Relaxed point defects in SnTi2O6 (Fddd)

Each is one defect in a periodic cell, named by the atoms that it adds and removes. Nearby atoms may have rearranged, and its site needn't be the most stable one. Unless it was free, the lattice is the bulk crystal's, which may come from another functional.

One O vacancy (O35Sn6Ti12, charge +1, atomic moments summing to 0.7 μB), loosely relaxed in r2SCAN:
53
Lattice="0 8.1134 -5.0066 0 -8.1134 -5.0066 -8.1234 0 -5.0066" pbc="T T T"
O -8.109 0.036 -12.947
Ti -6.758 -1.333 -12.522
O -5.44 -0.043 -12.029
O -6.69 -1.339 -10.504
O -6.826 4.144 -10.482
O -4.045 1.322 -10.449
Sn -8.122 -8.099 -10.018
Ti -5.441 -5.405 -10.019
Sn -8.123 -2.684 -10.008
Ti -5.419 -0.002 -10.02
Ti -2.721 2.697 -9.994
O -3.974 -1.425 -9.63
O -4.096 4.049 -9.602
O -6.73 -4.084 -9.54
O -6.723 1.313 -9.518
O -1.405 1.38 -9.537
O -6.724 6.758 -9.513
O -5.506 -5.402 -8.011
O -8.103 -2.683 -7.951
O -5.366 -0.057 -8.016
O -2.692 2.656 -8.015
O -5.511 5.411 -7.99
O -8.115 2.668 -7.907
Sn -4.101 4.031 -7.552
Sn -4.068 -6.739 -7.514
Ti -6.78 -4.06 -7.511
Sn -3.938 -1.478 -7.51
Ti -6.653 1.25 -7.529
Ti -1.353 1.361 -7.506
Ti -1.223 -4.192 -7.413
O -0.092 -2.651 -7.073
O -8.076 -0.007 -7.103
O -5.461 2.632 -7.052
O -0.031 2.732 -7.056
O -2.666 5.437 -7.111
O -2.753 -5.261 -7.02
O -5.43 -2.798 -6.991
O -2.609 0.004 -6.99
O -1.37 -4.117 -5.454
O -6.715 1.37 -5.524
O -1.452 1.416 -5.479
O -4.059 4.03 -5.491
O -1.358 6.721 -5.548
O -4.08 -1.332 -5.402
Ti -2.721 5.438 -5.226
Ti -5.442 -2.682 -5.011
Ti -2.734 0.021 -5.01
Sn -0.044 2.745 -4.982
O -4.08 1.356 -4.571
O -1.375 -1.275 -4.525
O -1.542 4.243 -4.288
O -2.632 0.021 -2.979
Ti -1.318 -1.293 -2.55

One O vacancy (O35Sn6Ti12), loosely relaxed in r2SCAN:
53
Lattice="0 8.1134 -5.0066 0 -8.1134 -5.0066 -8.1234 0 -5.0066" pbc="T T T"
Ti -6.772 -1.314 -12.515
O -5.488 0 -12.056
O -6.731 -1.314 -10.511
O -6.817 4.126 -10.453
O -4.06 1.354 -10.45
Ti -5.46 -5.398 -10.022
Ti -5.353 -0.068 -10.019
Ti -2.729 2.717 -9.999
O -4.025 -1.379 -9.884
O -4.104 4.062 -9.6
O -6.742 -4.079 -9.542
O -6.704 1.303 -9.459
O -1.413 1.398 -9.533
O -6.734 6.777 -9.51
O -5.493 -5.362 -8.011
O -5.29 -0.136 -8.019
O -2.68 2.69 -8.015
O -5.521 5.426 -7.975
O -0.032 0.029 -7.942
O -8.119 2.675 -7.861
Ti -6.57 1.165 -7.553
Sn -4.08 -6.728 -7.508
Ti -6.793 -4.043 -7.483
Sn -3.755 -1.668 -7.536
Ti -1.372 1.374 -7.479
Sn -4.11 4.046 -7.549
Ti -1.235 -4.178 -7.446
O -0.094 -2.648 -7.078
O -8.054 -0.032 -7.106
O -5.43 2.603 -7.054
O -2.649 5.421 -7.102
O -2.755 -5.263 -7.023
O -5.501 -2.755 -6.965
O -2.659 0.077 -6.962
O -0.02 2.722 -7.03
O -1.392 -4.096 -5.465
O -6.708 1.369 -5.516
O -4.066 4.034 -5.483
O -1.362 6.729 -5.537
O -4.06 -1.355 -5.381
O -1.43 1.405 -5.448
Ti -2.722 5.444 -5.207
Sn -0.01 -8.078 -5.014
Ti -5.45 -2.651 -5.022
Sn -0.013 -2.681 -5.007
Ti -2.763 0.026 -5.023
Sn -0.016 2.718 -4.944
O -4.092 1.36 -4.562
O -1.388 -1.27 -4.521
O -1.503 4.203 -4.33
O -2.646 0.022 -2.957
O -0.005 -2.696 -2.949
Ti -1.331 -1.288 -2.552

One O vacancy (O95Sn16Ti32, charge +2), loosely relaxed in r2SCAN:
143
Lattice="-8.1234 8.1134 0 8.1234 2.7045 -10.0132 -8.1234 -2.7045 -10.0132" pbc="T T T"
Ti -2.703 2.705 -20.017
O -4.069 4.056 -19.601
O -1.401 1.381 -19.536
O -6.733 6.728 -19.536
O -2.673 2.671 -18.012
O -5.464 5.44 -18.017
O -8.129 8.108 -17.952
Ti -1.372 1.345 -17.533
Sn -4.067 4.059 -17.536
Ti -6.762 6.762 -17.527
O -2.681 0.019 -17.054
O -5.464 2.664 -17.053
O 0.003 2.709 -17.112
O -8.14 5.397 -17.101
O -2.674 5.455 -17.056
O -5.451 8.076 -17.029
O -1.397 1.314 -15.527
O -4.073 4.059 -15.469
O -6.741 6.789 -15.517
Ti -2.702 -0.004 -15.051
Ti -5.428 2.707 -15.045
Sn 0.001 2.698 -15.048
Sn -8.135 5.406 -15.027
Ti -2.711 5.413 -15.042
Ti -5.438 8.095 -15.029
O -4.081 1.341 -14.634
O -1.385 4.102 -14.57
O -4.07 6.762 -14.597
O 1.397 1.319 -14.535
O -6.747 4.015 -14.537
O -9.527 6.788 -14.54
O -2.692 -0.048 -13.044
O -5.462 2.734 -13.032
O 0.013 2.722 -12.984
O -2.671 5.374 -13.032
O -5.482 8.129 -13.001
O -8.126 5.419 -12.949
Sn -4.101 1.313 -12.575
Ti -1.32 4.094 -12.58
Ti -9.49 1.342 -12.482
Ti 1.353 1.352 -12.532
Ti -6.775 4.04 -12.539
Sn 4.05 4.048 -12.479
Sn -12.177 4.066 -12.503
Ti -9.499 6.767 -12.536
Sn -4.067 6.751 -12.529
Ti -1.37 9.449 -12.5
O -0.054 0.045 -12.084
O -8.119 2.717 -12.071
O -2.679 2.732 -12.122
O -0.003 5.429 -12.11
O -5.486 -0.055 -12.045
O 2.659 2.643 -12
O -10.778 5.45 -12.007
O -5.476 5.38 -12.032
O -2.684 8.129 -12.01
O -1.349 3.988 -10.573
O -6.745 -1.327 -10.51
O -9.517 1.328 -10.486
O -4.048 1.312 -10.513
O 1.285 1.443 -10.483
O -6.669 4.06 -10.484
O -9.59 6.829 -10.491
O 1.386 6.802 -10.513
O -1.412 9.418 -10.486
O 4.049 4.041 -10.418
O -12.178 4.065 -10.431
O -4.064 6.698 -10.441
Ti -2.705 2.7 -10.222
Ti -5.438 -0.016 -10.035
Sn -0.096 0.082 -10.023
Sn -8.118 2.716 -10.004
Ti 2.679 2.704 -9.997
Ti -10.838 5.42 -10
Sn -0.001 5.409 -10.034
Ti -5.537 5.513 -10.05
Ti -2.709 8.1 -10.011
Ti 2.695 8.115 -10.013
Sn -0.012 10.808 -10.009
O -4.085 -1.361 -9.575
O -6.797 6.772 -9.57
O -4.102 9.431 -9.583
O -6.72 1.325 -9.531
O 1.4 4.043 -9.517
O -9.493 4.129 -9.519
O -1.41 6.771 -9.528
O -3.855 3.853 -9.371
O -1.551 1.537 -9.263
O -5.472 5.459 -8.069
O -5.48 0.016 -8.018
O 2.605 2.694 -7.985
O -10.756 5.432 -7.986
O -0.001 5.409 -7.959
O -2.706 8.027 -7.997
O -8.094 2.726 -7.935
O -8.122 8.064 -7.925
Sn -4.071 -1.336 -7.507
Ti -6.759 1.338 -7.527
Ti -9.488 4.059 -7.511
Ti 1.351 4.071 -7.51
Ti -6.746 6.731 -7.475
Ti -1.354 6.752 -7.519
Sn -4.078 9.449 -7.519
Ti -1.21 1.178 -7.371
Sn -4.158 4.148 -7.42
O -0.13 2.739 -7.063
O -8.099 5.408 -7.068
O -2.767 0.172 -7.017
O -5.349 2.607 -7.012
O -2.605 5.323 -7.008
O -5.474 8.059 -7.025
O -6.726 1.391 -5.514
O -9.527 4.031 -5.51
O 1.377 4.087 -5.516
O -1.407 6.717 -5.507
O -6.724 6.776 -5.499
O -4.072 9.45 -5.452
O -4.055 -1.351 -5.442
O -1.349 1.256 -5.436
O -4.081 4.067 -5.396
Ti -2.744 -0.024 -4.951
Ti -5.441 2.679 -4.968
Sn -0.003 2.721 -4.975
Sn -8.135 5.401 -4.99
Ti -2.68 5.412 -4.964
Ti -5.415 8.121 -4.987
O -4.053 6.762 -4.565
O -4.064 1.349 -4.536
O 1.386 1.316 -4.52
O -6.732 4.019 -4.515
O -1.409 4.075 -4.486
O -9.54 6.778 -4.506
O -2.692 -0.054 -2.971
O -5.469 2.722 -2.976
O -2.654 5.386 -2.973
O -5.464 8.136 -2.994
O -0.01 2.702 -2.914
O -8.125 5.413 -2.927
Ti 1.338 1.333 -2.501
Ti -6.749 4.076 -2.499
O -8.147 8.1 -2.066
O -2.678 2.735 -1.995
O -5.442 5.379 -2.011
